Relaxed point defects in IrSiSe3 (R-3)

Each is one defect in a periodic cell, named by the atoms that it adds and removes. Nearby atoms may have rearranged, and its site needn't be the most stable one. Unless it was free, the lattice is the bulk crystal's, which may come from another functional.

One interstitial Si atom (Ir10Se30Si11, charge +4), loosely relaxed in r2SCAN+rVV10:
51
Lattice="0 -7.2124 -6.3277 9.3692 -5.4093 0 -3.1231 -9.0156 6.3277" pbc="T T T"
Ir 6.282 -10.849 -6.319
Si 0.042 -7.246 -5.237
Se 5.48 -12.645 -4.756
Se 8.287 -10.658 -4.831
Se 5.141 -9.211 -4.822
Se 2.311 -7.274 -4.832
Se 2.087 -10.805 -4.736
Se 8.18 -14.482 -4.512
Se 7.107 -8.852 -1.823
Se 1.055 -5.532 -1.706
Se 4.321 -7.452 -1.563
Se 7.135 -16.246 -1.522
Se 4.293 -14.257 -1.53
Se -1.946 -14.222 -1.467
Se 1.202 -12.824 -1.53
Se 7.485 -12.815 -1.522
Se 3.994 -10.873 -1.527
Se 1.171 -8.829 -1.497
Si 3.167 -16.267 -1.142
Si 0.045 -10.851 -1.094
Si 6.269 -10.908 -1.104
Si 3.278 -5.46 -1.107
Ir 8.782 -7.873 -0.452
Ir 6.295 -18.039 0.034
Ir 0.037 -14.457 0.005
Ir 6.293 -14.429 -0.017
Ir 3.158 -12.646 0.03
Ir 3.165 -9.052 0.01
Ir 3.132 -1.877 -0.033
Ir 6.267 -7.266 0.051
Ir 0.077 -7.153 0.061
Si 0.323 -4.406 0.226
Si 3.145 -16.205 1.099
Si 0.065 -10.828 1.138
Si 3.232 -5.541 1.143
Si 6.248 -10.826 1.153
Se 5.431 -16.206 1.512
Se -1.096 -8.835 1.539
Se 1.994 -14.261 1.567
Se -1.079 -12.812 1.571
Se 5.139 -12.828 1.555
Se 2.338 -10.832 1.572
Se 5.106 -8.868 1.605
Se 2.046 -7.463 1.604
Se -0.913 -5.55 1.858
Se -1.805 -10.918 4.5
Se 3.975 -14.45 4.752
Se 1.206 -12.48 4.753
Se 4.326 -11.024 4.793
Se 0.869 -9.055 4.799
Si 6.294 -14.444 5.097

One interstitial Si atom (Ir10Se30Si11, charge -2), loosely relaxed in r2SCAN+rVV10:
51
Lattice="0 -7.2124 -6.3277 9.3692 -5.4093 0 -3.1231 -9.0156 6.3277" pbc="T T T"
Si 0.051 -7.178 -5.219
Se 5.082 -9.206 -4.885
Se 2.34 -7.228 -4.902
Se 8.323 -14.575 -4.795
Se 1.967 -10.625 -4.85
Se 5.403 -12.427 -4.737
Se 7.742 -11.055 -3.223
Se 7.19 -16.124 -1.643
Se 1.185 -12.754 -1.589
Se 4.326 -14.237 -1.514
Se 3.974 -10.804 -1.543
Se 1.181 -8.806 -1.505
Se 4.337 -7.358 -1.493
Se 0.83 -5.485 -1.529
Se 7.307 -8.646 -1.428
Se 7.388 -13.009 -1.292
Si 6.322 -10.802 -1.293
Si 3.144 -16.211 -1.165
Si 0.028 -10.784 -1.13
Si 3.124 -5.405 -1.134
Ir 6.247 -18.012 -0.095
Ir 0.01 -14.419 -0.088
Ir 3.155 -12.605 -0.005
Ir 3.165 -8.996 0.007
Ir -0.013 -3.605 -0.047
Ir 6.227 -14.527 0.138
Ir 0.026 -7.251 0.094
Ir 6.278 -7.099 0.103
Si 5.07 -19.609 0.957
Si 6.261 -10.795 0.986
Si 3.108 -16.251 1.072
Si 0 -10.855 1.108
Si 3.162 -5.357 1.085
Se 1.981 -14.263 1.5
Se -1.18 -12.847 1.474
Se 2.287 -10.806 1.528
Se -0.864 -5.383 1.531
Se 5.333 -16.372 1.603
Se 5.131 -12.763 1.56
Se -1.13 -8.913 1.645
Se 5.15 -8.841 1.565
Se 2.068 -7.341 1.583
Se 0.988 -12.488 4.544
Se 4.276 -10.929 4.626
Se -1.989 -11.031 4.692
Se 0.874 -9.018 4.709
Se -1.974 -7.042 4.691
Se 3.974 -14.419 4.763
Si 6.274 -14.459 5.19
Ir 3.105 -12.559 6.178
Ir 0.003 -10.83 6.229

One interstitial Si atom (Ir10Se30Si11, charge +3, atomic moments summing to 0.8 μB), loosely relaxed in r2SCAN+rVV10:
51
Lattice="0 -7.2124 -6.3277 9.3692 -5.4093 0 -3.1231 -9.0156 6.3277" pbc="T T T"
Si 0.038 -7.298 -5.248
Se 8.293 -10.69 -4.853
Se 5.498 -12.644 -4.797
Se 2.096 -10.813 -4.753
Se 5.155 -9.24 -4.818
Se 2.313 -7.297 -4.835
Se 8.13 -14.475 -4.487
Se 7.152 -8.856 -1.828
Se 1.056 -5.524 -1.74
Se 4.297 -7.464 -1.596
Se 7.123 -16.236 -1.505
Se -1.955 -14.24 -1.456
Se 4.3 -14.245 -1.526
Se 1.194 -12.813 -1.507
Se 7.478 -12.794 -1.497
Se 3.987 -10.875 -1.517
Se 1.143 -8.813 -1.487
Si 3.18 -16.254 -1.124
Si 6.269 -10.883 -1.086
Si 0.026 -10.84 -1.067
Si 3.276 -5.461 -1.149
Ir 8.811 -7.878 -0.407
Ir 6.295 -18.048 0.033
Ir 0.028 -14.464 0.018
Ir 6.291 -14.417 0.015
Ir 3.158 -12.642 0.049
Ir 3.145 -9.05 0
Ir 6.252 -7.266 -0.022
Ir 3.141 -1.881 -0.049
Ir 0.071 -7.103 0.076
Si 0.313 -4.442 0.243
Si 3.158 -16.232 1.108
Si 3.258 -5.529 1.105
Si 0.057 -10.821 1.163
Si 6.234 -10.813 1.167
Se 5.44 -16.215 1.544
Se 1.996 -14.281 1.571
Se -1.086 -12.821 1.579
Se 5.133 -12.819 1.577
Se 2.333 -10.822 1.58
Se -1.095 -8.812 1.557
Se 5.097 -8.844 1.574
Se 2.059 -7.432 1.597
Se -0.942 -5.548 1.908
Se -1.78 -10.937 4.504
Se 3.976 -14.449 4.718
Se 1.218 -12.475 4.733
Se 4.341 -11.006 4.769
Se 0.882 -9.049 4.805
Si 6.295 -14.482 5.078
Ir 3.184 -12.655 6.287

One interstitial Si atom (Ir10Se30Si11, charge +1, atomic moments summing to 0.7 μB), loosely relaxed in r2SCAN+rVV10:
51
Lattice="0 -7.2124 -6.3277 9.3692 -5.4093 0 -3.1231 -9.0156 6.3277" pbc="T T T"
Si 0.068 -7.319 -5.199
Se 5.546 -12.753 -4.864
Se 8.289 -10.703 -4.847
Se 5.169 -9.272 -4.811
Se 2.349 -7.265 -4.827
Se 2.181 -10.792 -4.65
Se 8.257 -14.356 -4.2
Se 7.221 -8.855 -1.9
Se 4.149 -7.45 -1.697
Se 7.119 -16.266 -1.52
Se 4.3 -14.273 -1.543
Se -1.954 -14.223 -1.497
Se 1.202 -12.832 -1.534
Se 7.465 -12.831 -1.49
Se 3.997 -10.899 -1.55
Se 1.146 -8.873 -1.497
Se 0.887 -5.425 -1.475
Si 6.304 -10.844 -1.182
Si 3.176 -16.265 -1.105
Si 0.023 -10.875 -1.086
Si 3.184 -5.46 -1.114
Ir 6.153 -7.281 -0.26
Ir 8.722 -7.627 -0.208
Ir 6.296 -18.05 0.037
Ir 0.04 -14.472 -0.003
Ir 6.283 -14.452 0.007
Ir 3.178 -12.653 0.024
Ir 3.138 -9.075 -0.031
Ir 3.156 -1.891 -0.013
Ir 0.053 -7.255 0.078
Si 0.32 -4.094 0.388
Si 3.162 -16.263 1.128
Si 0.055 -10.877 1.149
Si 6.273 -10.797 1.059
Si 3.278 -5.557 1.129
Se 5.176 -12.8 1.546
Se 5.157 -8.833 1.467
Se 5.436 -16.23 1.56
Se 2.01 -14.292 1.553
Se -1.085 -12.861 1.578
Se 2.342 -10.848 1.562
Se -1.107 -8.896 1.565
Se 2.068 -7.478 1.597
Se -0.858 -5.564 1.756
Se -1.819 -10.873 4.55
Se 3.958 -14.414 4.65
Se 1.175 -12.496 4.744
Se 4.33 -11.012 4.783
Se 0.885 -9.084 4.811
Si 6.285 -14.435 5.112
Ir 3.173 -12.695 6.274

One interstitial Se atom (Ir10Se31Si10, charge +2), loosely relaxed in r2SCAN+rVV10:
51
Lattice="0 -7.2124 -6.3277 9.3692 -5.4093 0 -3.1231 -9.0156 6.3277" pbc="T T T"
Si -0.035 -7.229 -5.183
Se 1.966 -10.577 -4.972
Se 5.381 -12.601 -4.844
Se 5.09 -9.217 -4.768
Se 8.181 -10.66 -4.749
Se 2.229 -7.289 -4.706
Se 0.271 -12.449 -3.086
Se 7.302 -8.795 -1.685
Se 0.87 -5.365 -1.738
Se 7.336 -12.809 -1.624
Se 1.139 -8.827 -1.62
Se 4.269 -7.372 -1.629
Se 3.895 -10.888 -1.522
Si -0.093 -10.791 -1.478
Se 6.966 -16.182 -1.411
Se -1.945 -14.237 -1.4
Se 4.24 -14.193 -1.421
Si 3.147 -5.361 -1.251
Si 6.198 -10.812 -1.229
Si 3.128 -16.186 -1
Se 1.231 -12.776 -0.842
Ir 0.011 -7.171 -0.17
Ir -0.007 -3.534 -0.242
Ir 3.096 -8.991 -0.08
Ir 6.221 -7.194 -0.057
Ir 6.239 -18.013 0.098
Ir 6.25 -14.38 0.056
Ir -0.007 -14.431 0.253
Ir 3.234 -12.596 0.274
Si 0.044 -10.826 0.98
Si 6.086 -10.757 1.025
Si 3.124 -5.345 0.979
Se -0.941 -5.294 1.102
Si 3.133 -16.235 1.238
Se -1.04 -8.829 1.391
Se 1.982 -7.318 1.422
Se 5.042 -8.773 1.513
Se 8.215 -7.437 1.458
Se 5.421 -16.187 1.629
Se -1.152 -12.698 1.639
Se 2.261 -10.688 1.588
Se 5.277 -12.744 1.735
Se 2.032 -14.283 1.819
Se 1.174 -12.367 4.713
Se -1.903 -10.875 4.674
Se 3.983 -14.4 4.775
Se 4.285 -10.934 4.825
Se 0.877 -8.885 4.856
Si 6.251 -14.414 5.248
Ir 3.117 -12.599 6.299
Ir 0.03 -10.764 6.278

One interstitial Se atom (Ir10Se31Si10, charge +4), loosely relaxed in r2SCAN+rVV10:
51
Lattice="0 -7.2124 -6.3277 9.3692 -5.4093 0 -3.1231 -9.0156 6.3277" pbc="T T T"
Si -0.104 -7.189 -5.306
Se 5.101 -9.123 -5.075
Se 2.232 -7.266 -5.052
Se 8.221 -14.586 -4.767
Se 5.455 -12.623 -4.8
Se 8.192 -10.627 -4.816
Se 3.142 -9.025 -3.17
Se 4.261 -14.198 -1.557
Se 1.162 -12.76 -1.564
Se 7.4 -8.856 -1.566
Se 7.081 -16.223 -1.531
Se 7.428 -12.816 -1.52
Se 0.792 -5.409 -1.537
Se 4.021 -10.763 -1.279
Se 1.147 -8.903 -1.276
Se 4.186 -7.38 -1.318
Si 3.149 -16.233 -1.237
Si 3.051 -5.336 -1.133
Si -0.057 -10.892 -1.023
Si 6.358 -10.845 -1.029
Ir 0.046 -14.42 -0.062
Ir 6.252 -18.033 -0.008
Ir 6.234 -14.418 0
Ir 3.081 -12.627 0.049
Ir 6.3 -7.245 -0.029
Ir -0.044 -3.571 0.019
Ir 0.009 -7.157 0.077
Ir 3.119 -9.016 0.255
Si 3.187 -16.147 1.011
Si 3.197 -5.484 1.118
Si -0.025 -10.818 1.223
Si 6.237 -10.819 1.22
Se 2.067 -3.44 1.311
Se 5.414 -16.23 1.528
Se -1.138 -12.851 1.543
Se 1.963 -14.282 1.553
Se 5.094 -12.826 1.577
Se -1.186 -8.822 1.584
Se -0.838 -5.37 1.601
Se 2.258 -10.87 1.673
Se 5.178 -8.805 1.658
Se 1.946 -7.333 1.69
Se 1.18 -12.503 4.626
Se 0.867 -8.965 4.642
Se 3.962 -14.46 4.716
Se -2.053 -11.027 4.658
Se 4.31 -11.016 4.728
Se -1.97 -7.005 4.747
Si 6.256 -14.422 5.1
Ir 0.006 -10.819 6.061
Ir 3.118 -12.674 6.245

One interstitial Se atom (Ir10Se31Si10, charge -2), relaxed in r2SCAN+rVV10:
51
Lattice="0 -7.2124 -6.3277 9.3692 -5.4093 0 -3.1231 -9.0156 6.3277" pbc="T T T"
Si -0.038 -7.165 -5.387
Se 5.169 -9.305 -5.06
Se 2.256 -7.101 -5.072
Se 5.507 -12.597 -4.924
Se 8.18 -10.65 -4.936
Se 1.989 -10.571 -4.928
Se 8.279 -14.493 -4.751
Se 3.139 -9.013 -3.167
Se 1.294 -12.667 -1.558
Se 7.34 -8.949 -1.59
Se 7.11 -16.179 -1.523
Se 4.29 -14.199 -1.47
Se 7.435 -12.791 -1.406
Se 4.263 -7.465 -1.411
Se 0.735 -5.434 -1.423
Se 3.987 -10.933 -1.261
Se 1.083 -8.731 -1.278
Si 3.141 -16.203 -1.156
Si 3.041 -5.425 -1.151
Si 0.023 -10.803 -1.092
Si 6.283 -10.866 -0.953
Ir -0.025 -14.369 -0.218
Ir 6.228 -18.024 -0.092
Ir 6.303 -7.293 -0.027
Ir -0.056 -3.531 0.013
Ir 6.273 -14.43 0.084
Ir 3.148 -12.677 0.216
Ir 3.121 -9.026 0.18
Ir -0.029 -7.165 0.255
Si 3.104 -16.246 1.091
Si 3.205 -5.392 1.11
Si -0.014 -10.844 1.154
Si 6.285 -10.799 1.289
Se 5.388 -16.276 1.512
Se -1.164 -12.848 1.469
Se 1.83 -14.384 1.552
Se 5.159 -12.834 1.699
Se 2.249 -10.839 1.681
Se -1.16 -8.893 1.686
Se 5.148 -8.818 1.656
Se 2.037 -7.322 1.689
Se -0.832 -5.234 1.732
Se 3.96 -14.601 4.584
Se 1.089 -12.503 4.624
Se 4.29 -10.937 4.635
Se 0.879 -8.99 4.643
Se -2.03 -6.997 4.62
Se -2.02 -11.013 4.668
Si 6.211 -14.442 5.027
Ir 3.152 -12.667 6.056
Ir 0.009 -10.806 6.141

One interstitial Se atom (Ir10Se31Si10, charge +1, atomic moments summing to 0.7 μB), loosely relaxed in r2SCAN+rVV10:
51
Lattice="0 -7.2124 -6.3277 9.3692 -5.4093 0 -3.1231 -9.0156 6.3277" pbc="T T T"
Si -0.031 -7.229 -5.188
Se 1.962 -10.576 -4.979
Se 5.378 -12.6 -4.844
Se 8.191 -10.66 -4.76
Se 5.091 -9.219 -4.771
Se 2.233 -7.285 -4.718
Se 0.261 -12.386 -3.074
Se 7.295 -8.796 -1.687
Se 0.86 -5.379 -1.721
Se 7.333 -12.809 -1.599
Se 1.119 -8.815 -1.631
Se 4.256 -7.371 -1.637
Se 6.949 -16.171 -1.451
Se 3.882 -10.889 -1.529
Se -1.935 -14.229 -1.406
Se 4.265 -14.202 -1.413
Si -0.099 -10.793 -1.36
Si 3.14 -5.363 -1.25
Si 6.181 -10.813 -1.225
Si 3.138 -16.19 -1.005
Se 1.295 -12.849 -0.92
Ir -0.017 -3.533 -0.245
Ir 3.082 -8.989 -0.084
Ir -0.003 -7.169 -0.138
Ir 6.217 -7.19 -0.066
Ir 6.249 -17.999 0.087
Ir 6.259 -14.385 0.075
Ir 0.01 -14.446 0.225
Ir 3.252 -12.599 0.272
Si 0.027 -10.804 0.98
Si 6.074 -10.752 1.024
Si 3.118 -5.348 0.982
Se -0.961 -5.281 1.115
Si 3.14 -16.239 1.233
Se 1.977 -7.319 1.431
Se -1.044 -8.817 1.475
Se 5.031 -8.768 1.499
Se 8.207 -7.432 1.451
Se 5.425 -16.192 1.635
Se -1.136 -12.712 1.63
Se 2.257 -10.692 1.577
Se 5.285 -12.738 1.744
Se 2.038 -14.288 1.804
Se 1.173 -12.374 4.705
Se -1.904 -10.876 4.672
Se 3.989 -14.398 4.77
Se 4.29 -10.939 4.823
Se 0.889 -8.902 4.842
Si 6.26 -14.405 5.243
Ir 3.117 -12.602 6.298
Ir 0.034 -10.768 6.271

One interstitial Se atom (Ir10Se31Si10, charge +3, atomic moments summing to 0.8 μB), loosely relaxed in r2SCAN+rVV10:
51
Lattice="0 -7.2124 -6.3277 9.3692 -5.4093 0 -3.1231 -9.0156 6.3277" pbc="T T T"
Si -0.097 -7.167 -5.365
Se 5.079 -9.119 -5.082
Se 2.223 -7.193 -5.106
Se 2.073 -10.619 -5.007
Se 8.228 -14.555 -4.794
Se 5.456 -12.619 -4.813
Se 8.171 -10.628 -4.849
Se 3.141 -9.021 -3.173
Se 1.234 -12.732 -1.559
Se 7.107 -16.217 -1.53
Se 4.28 -14.191 -1.518
Se 7.447 -12.812 -1.485
Se 7.39 -8.885 -1.547
Se 0.792 -5.413 -1.526
Se 1.17 -8.906 -1.267
Se 4.178 -7.413 -1.335
Si 3.135 -16.214 -1.234
Se 4.027 -10.84 -1.228
Si 3.053 -5.357 -1.134
Si -0.02 -10.9 -1.023
Si 6.348 -10.864 -0.967
Ir 0.005 -14.402 -0.143
Ir 6.23 -18.029 -0.035
Ir 6.263 -14.426 0.026
Ir 6.278 -7.26 -0.031
Ir -0.033 -3.564 0.021
Ir 3.122 -12.646 0.134
Ir 0.034 -7.162 0.102
Ir 3.133 -9.031 0.268
Si 3.148 -16.139 1.012
Si 3.196 -5.463 1.117
Si -0.01 -10.832 1.221
Si 6.275 -10.83 1.273
Se 5.388 -16.238 1.523
Se -1.154 -12.855 1.508
Se 1.89 -14.313 1.552
Se 5.134 -12.851 1.633
Se -1.158 -8.836 1.605
Se -0.792 -5.36 1.627
Se 2.27 -10.872 1.707
Se 5.187 -8.817 1.68
Se 1.975 -7.329 1.708
Se 1.152 -12.506 4.609
Se -2.064 -11.017 4.642
Se 0.855 -8.959 4.606
Se 3.919 -14.475 4.696
Se 4.283 -10.998 4.712
Se -2.008 -6.981 4.687
Si 6.221 -14.411 5.049
Ir -0.005 -10.801 6.045
Ir 3.093 -12.67 6.218

One interstitial Se atom (Ir10Se31Si10, charge -1, atomic moments summing to 0.7 μB), loosely relaxed in r2SCAN+rVV10:
51
Lattice="0 -7.2124 -6.3277 9.3692 -5.4093 0 -3.1231 -9.0156 6.3277" pbc="T T T"
Si -0.046 -7.172 -5.41
Se 5.183 -9.298 -5.084
Se 2.253 -7.125 -5.087
Se 8.177 -10.652 -4.955
Se 5.495 -12.583 -4.917
Se 2.036 -10.571 -4.937
Se 8.263 -14.509 -4.783
Se 3.15 -9.001 -3.165
Se 1.281 -12.663 -1.552
Se 7.357 -8.934 -1.554
Se 7.117 -16.174 -1.521
Se 4.292 -14.172 -1.471
Se 7.438 -12.79 -1.387
Se 4.215 -7.459 -1.39
Se 0.749 -5.448 -1.426
Se 1.07 -8.738 -1.26
Si 3.153 -16.194 -1.187
Se 3.989 -10.908 -1.246
Si 0.017 -10.807 -1.056
Si 3.041 -5.412 -1.138
Si 6.291 -10.861 -0.932
Ir -0.012 -14.386 -0.219
Ir 6.234 -18.022 -0.096
Ir 6.284 -7.275 -0.032
Ir -0.032 -3.544 0.019
Ir 6.264 -14.434 0.087
Ir 3.135 -12.662 0.216
Ir 3.098 -9.026 0.212
Ir -0.024 -7.165 0.268
Si 3.11 -16.241 1.051
Si 3.204 -5.401 1.113
Si -0.027 -10.851 1.181
Si 6.283 -10.798 1.306
Se 5.38 -16.283 1.511
Se 1.842 -14.388 1.549
Se -1.167 -12.873 1.466
Se 5.146 -12.836 1.698
Se 2.239 -10.846 1.703
Se -1.173 -8.888 1.695
Se 5.144 -8.809 1.658
Se 2.029 -7.311 1.715
Se -0.826 -5.238 1.74
Se 3.953 -14.601 4.57
Se 1.096 -12.514 4.598
Se 4.302 -10.943 4.623
Se 0.887 -8.986 4.619
Se -2.019 -6.999 4.621
Se -2.016 -11.025 4.66
Si 6.212 -14.447 5.008
Ir 3.15 -12.671 6.04
Ir 0.027 -10.807 6.11

Ir in place of one Si atom (Ir11Se30Si9, charge +1), loosely relaxed in r2SCAN+rVV10:
50
Lattice="0 -7.2124 -6.3277 9.3692 -5.4093 0 -3.1231 -9.0156 6.3277" pbc="T T T"
Ir 3.123 -8.982 -6.256
Se 5.402 -12.622 -4.803
Se 1.952 -10.662 -4.757
Se 8.165 -10.568 -4.815
Se 5.15 -9.172 -4.782
Se 2.397 -7.184 -4.778
Ir -0.004 -7.243 -4.531
Se 7.071 -16.283 -1.599
Se 4.249 -14.253 -1.615
Se 1.122 -12.82 -1.593
Se 7.417 -12.786 -1.647
Se 3.959 -10.839 -1.646
Se 1.085 -8.834 -1.649
Se 7.387 -8.825 -1.617
Se 4.284 -7.344 -1.632
Se 0.852 -5.406 -1.58
Se -2.036 -14.368 -1.38
Si -0.026 -10.849 -1.194
Si 6.243 -10.818 -1.218
Si 3.129 -5.391 -1.156
Si 3.127 -16.23 -1.133
Ir 6.253 -14.429 -0.094
Ir 3.127 -12.61 -0.066
Ir 3.109 -9.019 -0.134
Ir -0.002 -7.218 -0.06
Ir 3.152 -19.832 -0.002
Ir 6.235 -18.048 0.032
Ir 0.006 -14.446 0.048
Ir 6.269 -7.208 -0.027
Ir -0.036 -3.594 -0.001
Si 0.004 -10.797 1.047
Si 6.232 -10.839 1.023
Si 3.155 -16.19 1.107
Si 3.116 -5.411 1.087
Se 5.437 -16.163 1.511
Se 2.032 -14.204 1.54
Se 5.111 -12.812 1.468
Se 2.29 -10.787 1.456
Se 5.049 -8.877 1.451
Se -1.154 -8.832 1.485
Se 8.142 -7.505 1.495
Se 1.989 -7.415 1.474
Se -0.874 -5.449 1.506
Se -1.126 -12.771 1.571
Se 1.127 -12.413 4.789
Se 4.275 -10.99 4.757
Se 0.837 -9.026 4.802
Se 4.107 -14.419 4.9
Se -2.025 -10.886 4.941
Si 6.248 -14.436 5.83

Ir in place of one Si atom (Ir11Se30Si9, charge -1), loosely relaxed in r2SCAN+rVV10:
50
Lattice="0 -7.2124 -6.3277 9.3692 -5.4093 0 -3.1231 -9.0156 6.3277" pbc="T T T"
Ir 6.3 -10.845 -6.29
Ir 3.136 -8.968 -6.274
Se 5.38 -12.63 -4.794
Se 8.265 -10.722 -4.794
Se 1.941 -10.608 -4.765
Se 5.155 -9.182 -4.779
Se 2.482 -7.048 -4.769
Ir 0.11 -7.407 -4.721
Se 1.164 -12.74 -1.657
Se 1.067 -8.779 -1.657
Se 7.069 -16.285 -1.568
Se 4.266 -14.263 -1.592
Se 7.374 -12.793 -1.599
Se 3.956 -10.807 -1.64
Se 7.358 -8.829 -1.575
Se 4.216 -7.324 -1.65
Se 0.816 -5.374 -1.561
Se -2.008 -14.369 -1.422
Si -0.023 -10.803 -1.22
Si 6.225 -10.816 -1.175
Si 3.097 -5.37 -1.157
Si 3.151 -16.255 -1.126
Ir 3.149 -12.59 -0.068
Ir 3.079 -8.994 -0.12
Ir 0.079 -14.382 -0.039
Ir 6.248 -14.437 -0.044
Ir -0.03 -7.189 -0.037
Ir 6.163 -7.235 -0.029
Ir -0.051 -3.582 0.018
Ir 6.261 -18.096 0.056
Si 0.003 -10.797 1.024
Si 3.165 -16.214 1.11
Si 6.207 -10.822 1.061
Si 3.098 -5.367 1.084
Se 5.438 -16.223 1.535
Se 2.063 -14.206 1.513
Se -1.082 -12.786 1.537
Se 5.104 -12.813 1.507
Se 2.275 -10.783 1.457
Se 4.997 -8.878 1.484
Se -1.147 -8.84 1.512
Se 1.974 -7.379 1.481
Se -0.895 -5.412 1.526
Se 7.995 -7.488 1.566
Se 1.135 -12.433 4.781
Se 4.3 -11.023 4.789
Se 0.871 -9.025 4.787
Se 4.079 -14.46 4.912
Se -2 -10.932 4.887
Si 6.28 -14.489 5.722

Ir in place of one Si atom (Ir11Se30Si9, charge -2, atomic moments summing to 0.8 μB), loosely relaxed in r2SCAN+rVV10:
50
Lattice="0 -7.2124 -6.3277 9.3692 -5.4093 0 -3.1231 -9.0156 6.3277" pbc="T T T"
Se 5.403 -12.611 -4.795
Se 1.953 -10.622 -4.783
Se 8.204 -10.612 -4.781
Se 5.144 -9.17 -4.799
Se 2.455 -7.115 -4.77
Ir 0.049 -7.305 -4.628
Se 1.149 -12.756 -1.65
Se 7.083 -16.264 -1.597
Se 4.254 -14.256 -1.613
Se 7.406 -12.791 -1.613
Se 3.971 -10.815 -1.631
Se 1.115 -8.793 -1.644
Se 7.37 -8.825 -1.563
Se 4.262 -7.345 -1.627
Se 0.842 -5.413 -1.586
Se -2.042 -14.372 -1.395
Si -0.014 -10.802 -1.234
Si 6.246 -10.818 -1.185
Si 3.112 -5.398 -1.175
Si 3.129 -16.241 -1.141
Ir 6.238 -14.428 -0.065
Ir 3.142 -12.603 -0.069
Ir 3.11 -9.001 -0.102
Ir 3.149 -19.834 0.011
Ir 0.01 -17.993 0.034
Ir 6.234 -18.046 0.026
Ir 0.046 -14.4 -0.024
Ir -0.005 -7.215 -0.035
Ir 6.207 -7.236 0.008
Ir -0.035 -3.618 0.012
Si -0.01 -10.815 1.013
Si 3.146 -16.204 1.096
Si 6.225 -10.831 1.055
Si 3.118 -5.377 1.07
Se 5.42 -16.194 1.519
Se 2.037 -14.21 1.516
Se -1.123 -12.79 1.527
Se 5.104 -12.81 1.501
Se 2.263 -10.791 1.453
Se -1.154 -8.856 1.497
Se 5.038 -8.889 1.504
Se 1.998 -7.389 1.49
Se -0.881 -5.445 1.523
Se 8.095 -7.522 1.569
Se 1.105 -12.46 4.73
Se 4.271 -10.999 4.764
Se 0.85 -9.021 4.778
Se 4.093 -14.452 4.939
Se -2.034 -10.909 4.929
Si 6.257 -14.462 5.823

Ir in place of one Se atom (Ir11Se29Si10, charge +1, atomic moments summing to 1.8 μB), loosely relaxed in r2SCAN+rVV10:
50
Lattice="0 -7.2124 -6.3277 9.3692 -5.4093 0 -3.1231 -9.0156 6.3277" pbc="T T T"
Ir 3.147 -9.025 -6.303
Si -0.079 -7.098 -5.061
Se 5.407 -12.639 -4.806
Se 1.967 -10.664 -4.796
Se 2.271 -7.219 -4.819
Ir 8.187 -10.592 -4.725
Se 5.138 -9.197 -4.741
Se 7.086 -16.247 -1.55
Se 4.26 -14.257 -1.556
Se 1.155 -12.814 -1.559
Se 7.392 -12.811 -1.595
Se 3.954 -10.856 -1.582
Se 1.121 -8.853 -1.608
Se 7.382 -8.878 -1.611
Se 4.279 -7.386 -1.625
Se 0.824 -5.417 -1.612
Se -1.976 -14.251 -1.483
Si 3.133 -5.406 -1.195
Si 3.135 -16.231 -1.088
Si 6.231 -10.851 -1.149
Si 0.001 -10.843 -1.13
Ir 3.117 -9.018 -0.082
Ir 0.004 -7.211 -0.055
Ir 3.149 -19.837 0.006
Ir 6.247 -18.053 0.041
Ir 0.019 -14.423 0.026
Ir 6.253 -14.445 -0.022
Ir 3.128 -12.626 0.002
Ir 6.246 -7.221 -0.027
Ir 0.003 -3.609 -0.048
Si 3.134 -16.21 1.149
Si 0.009 -10.799 1.108
Si 6.244 -10.821 1.086
Si 3.119 -5.412 1.05
Se 5.123 -12.807 1.537
Se 2.299 -10.788 1.51
Se 5.078 -8.851 1.5
Se -1.139 -8.821 1.53
Se 1.991 -7.396 1.491
Se 8.233 -7.409 1.488
Se -0.839 -5.409 1.495
Se 5.413 -16.212 1.581
Se 1.995 -14.234 1.584
Se -1.116 -12.796 1.596
Se 4.006 -14.427 4.819
Se 1.146 -12.424 4.761
Se -1.958 -10.953 4.824
Se 4.293 -10.995 4.789
Se 0.856 -9.022 4.808
Si 6.261 -14.414 5.318

Ir in place of one Se atom (Ir11Se29Si10, charge -1), loosely relaxed in r2SCAN+rVV10:
50
Lattice="0 -7.2124 -6.3277 9.3692 -5.4093 0 -3.1231 -9.0156 6.3277" pbc="T T T"
Ir 6.273 -10.824 -6.269
Ir 3.141 -9.014 -6.299
Si -0.072 -7.09 -5.068
Se 5.424 -12.626 -4.764
Se 1.955 -10.663 -4.812
Se 2.288 -7.226 -4.764
Se 5.123 -9.196 -4.74
Ir 8.211 -10.65 -4.558
Se 7.386 -12.806 -1.597
Se 3.947 -10.847 -1.567
Se 1.125 -8.858 -1.59
Se 7.369 -8.847 -1.612
Se 4.3 -7.373 -1.578
Se 0.82 -5.421 -1.648
Se 7.069 -16.246 -1.527
Se 4.243 -14.26 -1.533
Se -2.004 -14.234 -1.462
Se 1.13 -12.801 -1.53
Si 6.238 -10.831 -1.169
Si 3.143 -5.384 -1.197
Si 3.13 -16.244 -1.052
Si -0.026 -10.831 -1.1
Ir 3.116 -9.011 -0.052
Ir 0 -7.203 -0.063
Ir 0.002 -3.614 -0.076
Ir 6.236 -14.43 -0.003
Ir 3.121 -12.618 0.019
Ir 6.262 -7.21 0.01
Ir 6.243 -18.045 0.102
Ir -0.005 -14.423 0.051
Si 3.141 -5.397 1.047
Si -0.012 -10.814 1.141
Si 6.242 -10.808 1.07
Si 3.123 -16.207 1.184
Se 2.287 -10.782 1.53
Se -1.141 -8.811 1.537
Se 5.088 -8.85 1.521
Se 1.984 -7.376 1.495
Se 8.26 -7.434 1.524
Se -0.845 -5.396 1.478
Se 5.405 -16.198 1.599
Se 1.979 -14.227 1.594
Se -1.143 -12.815 1.629
Se 5.121 -12.783 1.554
Se 3.993 -14.411 4.84
Se 1.156 -12.415 4.765
Se -1.957 -10.94 4.794
Se 0.856 -9.01 4.828
Se 4.299 -11.011 4.88
Si 6.252 -14.413 5.351
